Relaxed structures: HfB2 on GaAs(110)

The contact is strained to fit the semiconductor's face, in one or more orientations, and the learned potential PET-MAD chose the terminations. DFT then relaxed each cell, with the semiconductor's middle held.

A periodic cell with two interfaces (As60B80Ga60Hf50), relaxed in r2SCAN:
250
Lattice="0 5.6706 0 -16.0389 0 0 -3.2131 2.8445 46.2437" pbc="T T T"
Ga -14.034 2.835 0
Ga -10.024 2.835 0
Ga -6.015 2.835 0
Ga -2.005 2.835 0
As -12.029 4.253 0
As -8.019 4.253 0
As -4.01 4.253 0
As 0 4.253 0
As -14.034 1.418 2.005
As -10.024 1.418 2.005
As -6.015 1.418 2.005
As -2.005 1.418 2.005
Ga -16.039 5.671 2.005
Ga -12.029 5.671 2.005
Ga -8.019 5.671 2.005
Ga -4.01 5.671 2.005
Ga -14.034 2.835 4.01
Ga -10.024 2.835 4.01
Ga -6.015 2.835 4.01
Ga -2.005 2.835 4.01
As -16.039 4.253 4.01
As -12.029 4.253 4.01
As -8.019 4.253 4.01
As -4.01 4.253 4.01
As -14.034 1.418 6.015
As -10.024 1.418 6.015
As -6.015 1.418 6.015
As -2.005 1.418 6.015
Ga -16.039 5.671 6.015
Ga -12.029 5.671 6.015
Ga -8.019 5.671 6.015
Ga -4.01 5.671 6.015
Ga -14.029 2.822 8.029
Ga -10.034 2.846 8.025
Ga -6.009 2.846 8.025
Ga -2.014 2.822 8.028
As -16.04 4.217 7.983
As -12.031 4.257 8.014
As -8.021 4.262 8.01
As -4.011 4.257 8.014
Ga -8.022 5.77 9.937
As -14.051 1.361 10.016
As -1.994 1.359 10.013
Ga -16.041 5.614 9.97
Ga -12.03 5.68 10.011
Ga -4.015 5.68 10.01
As -10.036 1.467 10.058
As -6.009 1.467 10.058
As -16.043 4.099 11.897
Ga -9.967 2.976 12.025
Ga -6.08 2.976 12.025
As -12.084 4.194 11.955
As -3.962 4.192 11.953
As -8.023 4.483 11.961
Ga -14.039 2.693 12.07
Ga -2.007 2.692 12.067
Ga -16.051 5.099 14.039
Ga -8.027 5.656 14.133
As -14.151 1.444 14.241
As -1.898 1.444 14.239
Ga -12.191 5.028 14.197
Ga -3.847 5.017 14.198
As -9.757 2.241 14.34
As -6.281 2.243 14.343
Hf -8.025 3.422 16.286
Hf -14.424 3.46 16.302
Hf -11.228 3.46 16.347
Hf -4.823 3.46 16.349
Hf -1.625 3.46 16.302
Hf -16.044 6.344 16.323
Hf -9.669 6.234 16.359
Hf -6.382 6.233 16.36
Hf -12.829 6.282 16.41
Hf -3.22 6.28 16.409
B -8.025 1.536 17.957
B -14.446 1.599 17.987
B -11.226 1.561 17.998
B -4.824 1.559 17.998
B -1.604 1.598 17.986
B -16.044 2.54 17.958
B -12.844 2.523 17.984
B -9.624 2.479 17.986
B -6.426 2.478 17.986
B -3.205 2.522 17.983
B -16.044 4.422 17.977
B -12.845 4.401 18.006
B -9.624 4.364 17.979
B -6.426 4.363 17.979
B -3.205 4.4 18.007
B -11.236 5.315 18.014
B -8.025 5.3 17.99
B -4.814 5.315 18.014
B -1.601 5.35 17.977
B -14.449 5.351 17.978
Hf -11.231 3.446 19.702
Hf -8.025 3.432 19.692
Hf -4.819 3.443 19.703
Hf -14.445 3.464 19.696
Hf -1.604 3.462 19.696
Hf -16.044 6.303 19.692
Hf -12.84 6.291 19.704
Hf -9.627 6.275 19.697
Hf -6.422 6.275 19.697
Hf -3.21 6.289 19.704
B -14.441 1.571 21.415
B -11.231 1.564 21.415
B -8.025 1.557 21.412
B -4.819 1.56 21.417
B -1.609 1.569 21.415
B -16.044 2.51 21.41
B -12.839 2.507 21.414
B -9.629 2.496 21.413
B -6.421 2.494 21.413
B -3.211 2.503 21.413
B -16.045 4.409 21.413
B -12.839 4.404 21.415
B -9.627 4.398 21.412
B -6.423 4.395 21.412
B -3.212 4.4 21.416
B -14.442 5.344 21.414
B -11.234 5.34 21.416
B -8.025 5.331 21.416
B -4.817 5.335 21.417
B -1.607 5.341 21.414
Hf -8.026 3.449 23.124
Hf -4.819 3.447 23.124
Hf -14.439 3.457 23.125
Hf -11.231 3.455 23.124
Hf -1.608 3.453 23.124
Hf -16.045 6.29 23.124
Hf -12.838 6.292 23.123
Hf -9.63 6.288 23.123
Hf -6.418 6.283 23.123
Hf -3.212 6.284 23.123
B -17.65 1.563 24.836
B -14.438 1.57 24.832
B -11.232 1.575 24.834
B -8.026 1.566 24.832
B -4.815 1.561 24.836
B -16.043 2.505 24.831
B -12.835 2.509 24.834
B -9.631 2.507 24.834
B -6.421 2.501 24.831
B -3.213 2.497 24.831
B -16.046 4.4 24.832
B -12.836 4.407 24.833
B -9.629 4.406 24.832
B -6.419 4.396 24.831
B -3.213 4.393 24.835
B -17.648 5.332 24.835
B -14.438 5.343 24.833
B -11.232 5.346 24.837
B -8.027 5.34 24.834
B -4.817 5.331 24.835
Hf -17.65 3.442 26.55
Hf -4.815 3.441 26.55
Hf -14.437 3.458 26.543
Hf -8.028 3.456 26.542
Hf -16.046 6.284 26.545
Hf -6.418 6.281 26.545
Hf -11.233 3.47 26.555
Hf -12.831 6.301 26.551
Hf -9.634 6.299 26.551
Hf -3.213 6.27 26.556
B -16.041 2.483 28.233
B -6.424 2.483 28.233
B -16.051 4.399 28.249
B -6.414 4.397 28.249
B -14.432 7.239 28.241
B -8.033 7.238 28.24
B -12.828 2.519 28.269
B -9.637 2.517 28.269
B -3.213 2.468 28.258
B -12.831 4.438 28.26
B -9.634 4.437 28.26
B -3.213 4.375 28.29
B -17.653 5.318 28.261
B -4.812 5.317 28.262
B -14.433 5.361 28.263
B -11.233 5.378 28.289
B -8.033 5.359 28.264
B -17.653 7.202 28.268
B -4.813 7.201 28.268
B -11.232 7.26 28.27
Hf -14.447 3.449 29.837
Hf -8.018 3.448 29.838
Hf -17.608 3.401 29.889
Hf -4.856 3.401 29.889
Hf -11.233 3.512 29.924
Hf -16.049 6.3 29.9
Hf -12.854 6.299 29.945
Hf -9.612 6.299 29.944
Hf -6.416 6.297 29.898
Hf -3.212 6.262 29.961
As -17.515 5.08 31.906
As -4.953 5.085 31.905
Ga -7.368 2.198 32.049
As -13.127 4.288 32.005
As -9.339 4.288 32.006
Ga -15.088 2.2 32.051
Ga -3.212 2.819 32.113
Ga -11.225 2.274 32.208
Ga -13.234 5.538 34.175
Ga -9.226 5.538 34.176
Ga -17.307 5.818 34.22
Ga -5.155 5.819 34.221
As -11.23 6.944 34.349
As -15.191 7.037 34.292
As -7.271 7.038 34.292
As -3.211 7.324 34.287
Ga -15.243 2.855 36.235
Ga -7.218 2.854 36.235
As -13.222 4.205 36.229
As -9.239 4.205 36.23
As -17.236 4.311 36.188
As -5.225 4.31 36.187
Ga -11.231 2.789 36.274
Ga -3.211 2.944 36.309
Ga -17.238 5.691 38.22
Ga -13.243 5.668 38.216
Ga -9.22 5.667 38.216
Ga -5.224 5.691 38.22
As -15.241 7.102 38.23
As -7.222 7.101 38.23
As -3.212 7.106 38.235
As -11.231 7.063 38.261
Ga -15.242 2.845 40.229
Ga -11.232 2.845 40.229
Ga -7.223 2.845 40.229
Ga -3.213 2.845 40.229
As -17.247 4.262 40.229
As -13.237 4.262 40.229
As -9.228 4.262 40.229
As -5.218 4.262 40.229
Ga -17.247 5.68 42.234
Ga -13.237 5.68 42.234
Ga -9.228 5.68 42.234
Ga -5.218 5.68 42.234
As -15.242 7.097 42.234
As -11.232 7.097 42.234
As -7.223 7.097 42.234
As -3.213 7.097 42.234
Ga -15.242 2.845 44.239
Ga -11.232 2.845 44.239
Ga -7.223 2.845 44.239
Ga -3.213 2.845 44.239
As -17.247 4.262 44.239
As -13.237 4.262 44.239
As -9.228 4.262 44.239
As -5.218 4.262 44.239

A periodic cell with two interfaces (As45B60Ga40Hf36), relaxed in r2SCAN:
181
Lattice="4.0097 5.6706 0 -8.0194 5.6706 0 2.6177 -4.1708 44.2814" pbc="T T T"
Ga -2.005 2.835 0
Ga 2.005 2.835 0
As -4.01 4.253 0
As 0 4.253 0
Ga -2.005 8.506 0
As -4.01 9.924 0
Ga 0 0 2.005
As -2.005 1.418 2.005
Ga -4.01 5.671 2.005
Ga 0 5.671 2.005
As -6.015 7.088 2.005
As -2.005 7.088 2.005
Ga -2.005 2.835 4.01
Ga 2.005 2.835 4.01
As -4.01 4.253 4.01
As 0 4.253 4.01
Ga -2.005 8.506 4.01
As -4.01 9.924 4.01
Ga 0 0 6.015
As -2.005 1.418 6.015
Ga -4.01 5.671 6.015
Ga 0 5.671 6.015
As -6.015 7.088 6.015
As -2.005 7.088 6.015
Ga 1.952 2.813 8.037
Ga -1.958 2.875 7.975
As 3.974 4.199 8.004
As -4.01 4.25 8.042
As 0.009 4.301 8.017
Ga -2.034 8.5 8.002
Ga -3.908 5.971 9.788
As -1.94 1.446 9.91
Ga -0.014 5.861 9.918
Ga -0.089 -0.219 10.109
As 1.908 1.307 10.052
As -1.963 7.329 10.112
Ga -1.575 2.644 12
As -0.089 4.613 11.952
Ga 1.135 2.186 12.204
As 3.66 4.687 12.649
As -3.655 5.446 12.927
As -1.54 8.205 12.929
Hf -0.631 1.195 14.241
Hf -3.25 3.029 14.244
Hf 1.412 4.11 14.217
Hf -6.001 4.95 14.2
Hf -1.213 5.859 14.189
Hf -3.969 7.87 14.167
B 1.73 1.66 15.112
B -0.92 3.55 15.147
B -3.614 5.438 15.113
B 1.078 6.384 15.144
B -1.605 8.28 15.133
B 3.715 4.505 15.202
B 0.403 2.618 16.009
B -2.264 4.492 16.011
B 2.401 5.452 16.043
B -4.959 6.4 15.987
B -0.274 7.325 16.026
B -2.96 9.227 16.008
Hf 0.732 0.251 16.909
Hf -1.935 2.139 16.925
Hf 2.726 3.083 16.904
Hf -4.621 4.025 16.898
Hf 0.064 4.963 16.926
Hf -2.615 6.864 16.886
B 0.403 2.607 17.833
B -2.284 4.509 17.825
B 2.399 5.441 17.848
B -4.943 6.388 17.82
B -0.283 7.337 17.831
B -2.944 9.217 17.826
B 1.733 1.667 18.735
B -0.939 3.555 18.737
B 3.737 4.501 18.737
B -3.617 5.447 18.731
B 1.062 6.39 18.742
B -1.616 8.28 18.734
Hf -0.609 1.192 19.63
Hf -3.282 3.085 19.623
Hf 1.399 4.029 19.633
Hf -5.951 4.973 19.621
Hf -1.279 5.918 19.623
Hf -3.95 7.807 19.624
B 1.732 1.663 20.536
B -0.942 3.555 20.533
B 3.739 4.496 20.538
B -3.615 5.448 20.529
B 1.059 6.393 20.537
B -1.613 8.28 20.534
B 3.067 0.72 21.441
B 0.397 2.609 21.44
B 5.071 3.556 21.445
B -2.281 4.502 21.435
B 2.401 5.445 21.446
B -0.276 7.338 21.439
Hf -1.943 2.138 22.344
Hf 0.062 4.973 22.35
Hf 0.729 0.245 22.354
Hf 2.734 3.083 22.36
Hf -4.622 4.028 22.351
Hf -2.613 6.866 22.351
B 3.069 0.718 23.238
B 0.396 2.611 23.237
B 5.072 3.554 23.249
B -2.279 4.501 23.231
B 2.396 5.446 23.249
B -0.272 7.336 23.239
B 1.737 1.658 24.148
B -0.942 3.555 24.132
B -3.623 5.448 24.139
B 1.07 6.388 24.146
B -1.619 8.291 24.149
B 3.733 4.495 24.171
Hf -3.274 3.088 25.047
Hf 2.063 -0.698 25.071
Hf -0.605 1.198 25.06
Hf 4.066 2.135 25.078
Hf 1.387 4.023 25.078
Hf -1.275 5.915 25.051
B -0.94 3.559 25.948
B -3.609 5.432 25.937
B -2.955 0.738 25.957
B 1.725 1.668 25.963
B -5.604 2.608 25.962
B 3.723 4.498 25.996
B -1.64 -0.185 26.822
B 3.086 0.699 26.822
B -4.264 1.666 26.828
B 0.366 2.595 26.844
B -2.273 4.504 26.821
B 1.067 -2.125 26.893
Hf -2.579 6.815 27.708
Hf 0.75 0.262 27.755
Hf -1.959 2.221 27.75
Hf 2.67 3.049 27.841
Hf -4.547 3.989 27.767
Hf -0.02 4.979 27.773
As -1.66 -0.161 28.965
As 3.1 0.672 29.011
As 1.145 -2.216 29.097
As 0.484 3.242 29.957
Ga -1.047 6.671 30.071
As -3.484 2.915 30.204
Ga -1.321 1.801 30.641
As 2.648 0.265 32.049
Ga 0.518 4.326 32.174
Ga -3.488 4.374 32.245
As -1.426 0.087 32.346
As -1.467 5.773 32.316
Ga 0.73 -1.011 32.611
Ga 2.585 1.459 34.197
As -3.419 2.937 34.248
As 0.612 2.933 34.229
Ga -1.407 1.545 34.335
As 4.603 2.898 34.271
Ga -1.387 7.179 34.283
Ga 0.614 -1.325 36.276
As -1.398 0.081 36.285
As 2.617 0.1 36.253
Ga -3.409 4.336 36.26
Ga 0.604 4.33 36.25
As -1.4 5.753 36.273
Ga -1.392 1.5 38.267
Ga 2.618 1.5 38.267
As -3.397 2.917 38.267
As 0.613 2.917 38.267
As 4.623 2.917 38.267
Ga -1.392 7.17 38.267
Ga 0.613 -1.335 40.272
As -1.392 0.082 40.272
As 2.618 0.082 40.272
Ga -3.397 4.335 40.272
Ga 0.613 4.335 40.272
As -1.392 5.753 40.272
Ga -1.392 1.5 42.277
Ga 2.618 1.5 42.277
As -3.397 2.917 42.277
As 0.613 2.917 42.277
As 4.623 2.917 42.277
Ga -1.392 7.17 42.277

A periodic cell with two interfaces (As63B88Ga60Hf55), relaxed in r2SCAN:
266
Lattice="8.0194 0 0 0 11.3412 0 -0.4455 -1.1347 46.9511" pbc="T T T"
Ga 2.005 2.835 0
Ga 6.015 2.835 0
As 0 4.253 0
As 4.01 4.253 0
Ga 2.005 8.506 0
Ga 6.015 8.506 0
As 0 9.924 0
As 4.01 9.924 0
Ga 0 0 2.005
Ga 4.01 0 2.005
As 2.005 1.418 2.005
As 6.015 1.418 2.005
Ga 0 5.671 2.005
Ga 4.01 5.671 2.005
As 2.005 7.088 2.005
As 6.015 7.088 2.005
Ga 2.005 2.835 4.01
Ga 6.015 2.835 4.01
As 0 4.253 4.01
As 4.01 4.253 4.01
Ga 2.005 8.506 4.01
Ga 6.015 8.506 4.01
As 0 9.924 4.01
As 4.01 9.924 4.01
Ga 0 0 6.015
Ga 4.01 0 6.015
As 2.005 1.418 6.015
As 6.015 1.418 6.015
Ga 0 5.671 6.015
Ga 4.01 5.671 6.015
As 2.005 7.088 6.015
As 6.015 7.088 6.015
As -0.033 4.161 7.959
As 3.987 4.169 7.957
Ga 2.008 8.591 7.971
Ga 6.027 8.599 7.97
Ga 1.981 2.769 8.067
Ga 5.986 2.759 8.069
As 0.011 10.009 8.052
As 4.014 10.002 8.058
Ga -0.03 5.683 9.823
Ga 4.014 5.724 9.796
As 1.964 7.019 9.813
As 5.997 7.068 9.843
Ga -0.022 0.035 10.134
Ga 3.959 0.025 10.147
As 5.992 1.441 10.197
As 1.987 1.475 10.202
As 0.092 4.52 11.926
As 4.156 4.539 11.869
Ga 1.812 8.237 11.874
Ga 5.838 8.325 11.903
As 3.787 9.643 11.904
As 7.859 9.669 11.897
Ga 6.124 3.108 12.035
Ga 2.141 3.185 12.024
Ga 4.009 5.417 14.173
Ga -0.038 5.49 14.196
As 1.997 7.277 14.219
Ga 7.504 10.086 14.242
As 5.398 0.229 14.326
As 6.046 7.481 14.272
Ga 3.394 9.979 14.262
As 1.443 0.506 14.396
As 6.324 2.992 14.492
As 2.525 3.208 14.466
Hf 2.167 5.287 16.399
Hf 0.012 7.377 16.385
Hf 5.849 9.435 16.423
Hf 3.654 0.14 16.522
Hf 6.567 1.182 16.531
Hf 4.386 3.283 16.463
Hf 7.31 4.248 16.546
Hf 5.125 6.338 16.518
Hf 2.903 8.389 16.502
Hf 1.464 2.18 16.586
Hf 0.762 10.471 16.587
B 5.357 -0.196 18.22
B 4.866 1.523 18.213
B 3.173 1.878 18.225
B 7.778 2.554 18.244
B 6.078 2.901 18.229
B 2.682 3.596 18.212
B 0.987 3.948 18.226
B 5.594 4.616 18.213
B 3.888 4.966 18.203
B 0.497 5.658 18.202
B 6.821 6.005 18.206
B 3.403 6.669 18.194
B 1.704 7.017 18.189
B 6.33 7.712 18.192
B 4.631 8.058 18.198
B 1.217 8.721 18.211
B 7.535 9.071 18.206
B 4.148 9.771 18.214
B 2.452 10.114 18.237
B 7.049 10.787 18.227
B 1.952 0.486 18.259
B 0.247 0.828 18.25
Hf 3.657 0.144 19.98
Hf 6.562 1.182 19.984
Hf 1.468 2.214 19.982
Hf 4.378 3.25 19.976
Hf 7.296 4.278 19.977
Hf 2.193 5.309 19.969
Hf 5.111 6.338 19.968
Hf 0.008 7.366 19.969
Hf 2.923 8.394 19.972
Hf 5.841 9.425 19.97
Hf 0.734 10.455 19.985
B 5.352 -0.193 21.73
B 1.949 0.491 21.731
B 0.249 0.839 21.731
B 4.864 1.522 21.73
B 3.166 1.873 21.732
B 7.78 2.554 21.729
B 6.081 2.903 21.728
B 2.678 3.586 21.727
B 0.978 3.936 21.73
B 5.594 4.618 21.728
B 3.895 4.967 21.724
B 0.491 5.648 21.725
B 6.809 5.998 21.726
B 3.408 6.679 21.724
B 1.708 7.028 21.722
B 6.322 7.708 21.722
B 4.623 8.058 21.726
B 1.221 8.738 21.727
B 7.539 9.087 21.73
B 4.136 9.769 21.729
B 2.437 10.119 21.73
B 7.052 10.8 21.731
Hf 3.65 0.148 23.488
Hf 6.566 1.182 23.487
Hf 1.463 2.213 23.487
Hf 4.378 3.245 23.482
Hf 7.296 4.276 23.481
Hf 2.19 5.309 23.481
Hf 5.107 6.338 23.483
Hf 0.005 7.371 23.485
Hf 2.921 8.399 23.488
Hf 5.837 9.429 23.488
Hf 0.733 10.46 23.487
B 1.948 0.489 25.246
B 0.248 0.837 25.248
B 4.865 1.52 25.242
B 3.164 1.868 25.242
B -0.239 2.552 25.241
B 6.081 2.902 25.24
B 2.677 3.586 25.238
B 0.978 3.935 25.24
B 5.592 4.619 25.239
B 3.892 4.968 25.239
B 0.489 5.652 25.241
B 6.808 6 25.241
B 3.405 6.682 25.244
B 1.704 7.031 25.246
B 6.322 7.713 25.247
B 4.62 8.061 25.247
B 1.219 8.743 25.247
B 7.052 -0.541 25.25
B 5.351 -0.191 25.25
B 7.538 9.091 25.253
B 4.135 9.771 25.25
B 2.434 10.119 25.251
Hf 3.65 0.148 27.01
Hf 6.568 1.179 26.999
Hf 1.467 2.208 26.993
Hf 4.377 3.236 26.984
Hf 7.299 4.275 26.981
Hf 2.185 5.309 26.991
Hf 5.102 6.343 26.993
Hf 0.003 7.377 27.005
Hf 2.918 8.403 27.016
Hf 5.835 9.434 27.013
Hf 0.736 10.463 27.015
B -0.225 2.55 28.728
B 6.087 2.89 28.724
B 2.675 3.575 28.732
B 0.983 3.932 28.725
B 5.584 4.605 28.695
B 3.882 4.953 28.724
B 0.49 5.661 28.748
B 6.811 6.01 28.732
B 7.052 -0.531 28.782
B 5.351 -0.183 28.79
B 1.952 0.493 28.768
B 0.254 0.842 28.772
B 4.868 1.515 28.76
B 3.162 1.862 28.762
B 3.393 6.678 28.759
B 1.695 7.029 28.774
B 6.318 7.723 28.763
B 4.619 8.07 28.766
B 1.218 8.736 28.785
B 7.531 9.094 28.78
B 4.137 9.781 28.785
B 2.441 10.118 28.789
Hf 4.387 3.266 30.403
Hf 7.271 4.253 30.356
Hf 2.163 5.275 30.448
Hf 5.117 6.288 30.387
Hf 3.639 0.16 30.54
Hf 6.572 1.219 30.517
Hf 1.468 2.243 30.503
Hf -0.01 7.399 30.54
Hf 2.943 8.364 30.522
Hf 5.839 9.459 30.531
Hf 0.747 10.458 30.46
As 5.682 4.519 32.473
As 5.473 7.674 32.489
As 1.743 6.776 32.555
As 1.559 0.557 32.658
Ga -0.01 3.252 32.672
Ga 2.974 3.95 32.712
As 5.486 0.314 32.77
Ga 3.544 9.905 32.805
Ga 7.489 9.862 32.806
Ga 5.464 1.624 34.901
As 3.422 3.02 34.93
Ga 1.6 7.472 34.902
Ga 1.547 1.47 35.038
As 7.583 2.863 35.007
Ga 5.566 7.641 34.956
As 7.64 8.91 35.042
As 3.522 8.963 35.065
Ga 7.563 4.53 36.83
As 5.547 5.944 36.773
As 1.543 5.953 36.842
Ga 3.53 4.526 36.869
As 5.54 0.301 36.98
Ga 7.556 10.254 37.046
As 1.566 0.229 37.094
Ga 3.569 10.233 37.104
Ga 5.57 1.739 38.949
As 3.568 3.157 38.921
As 7.561 3.171 38.906
Ga 1.539 7.34 38.903
Ga 5.567 7.298 38.878
Ga 1.55 1.769 38.972
As 3.57 8.716 38.983
As 7.547 8.748 38.957
As 1.559 0.283 40.936
As 5.569 0.283 40.936
Ga 3.564 4.536 40.936
Ga 7.574 4.536 40.936
As 1.559 5.954 40.936
As 5.569 5.954 40.936
Ga 3.564 10.207 40.936
Ga 7.574 10.207 40.936
Ga 1.559 1.701 42.941
Ga 5.569 1.701 42.941
As 3.564 3.118 42.941
As 7.574 3.118 42.941
Ga 1.559 7.371 42.941
Ga 5.569 7.371 42.941
As 3.564 8.789 42.941
As 7.574 8.789 42.941
As 1.559 0.283 44.946
As 5.569 0.283 44.946
Ga 3.564 4.536 44.946
Ga 7.574 4.536 44.946
As 1.559 5.954 44.946
As 5.569 5.954 44.946
Ga 3.564 10.207 44.946
Ga 7.574 10.207 44.946
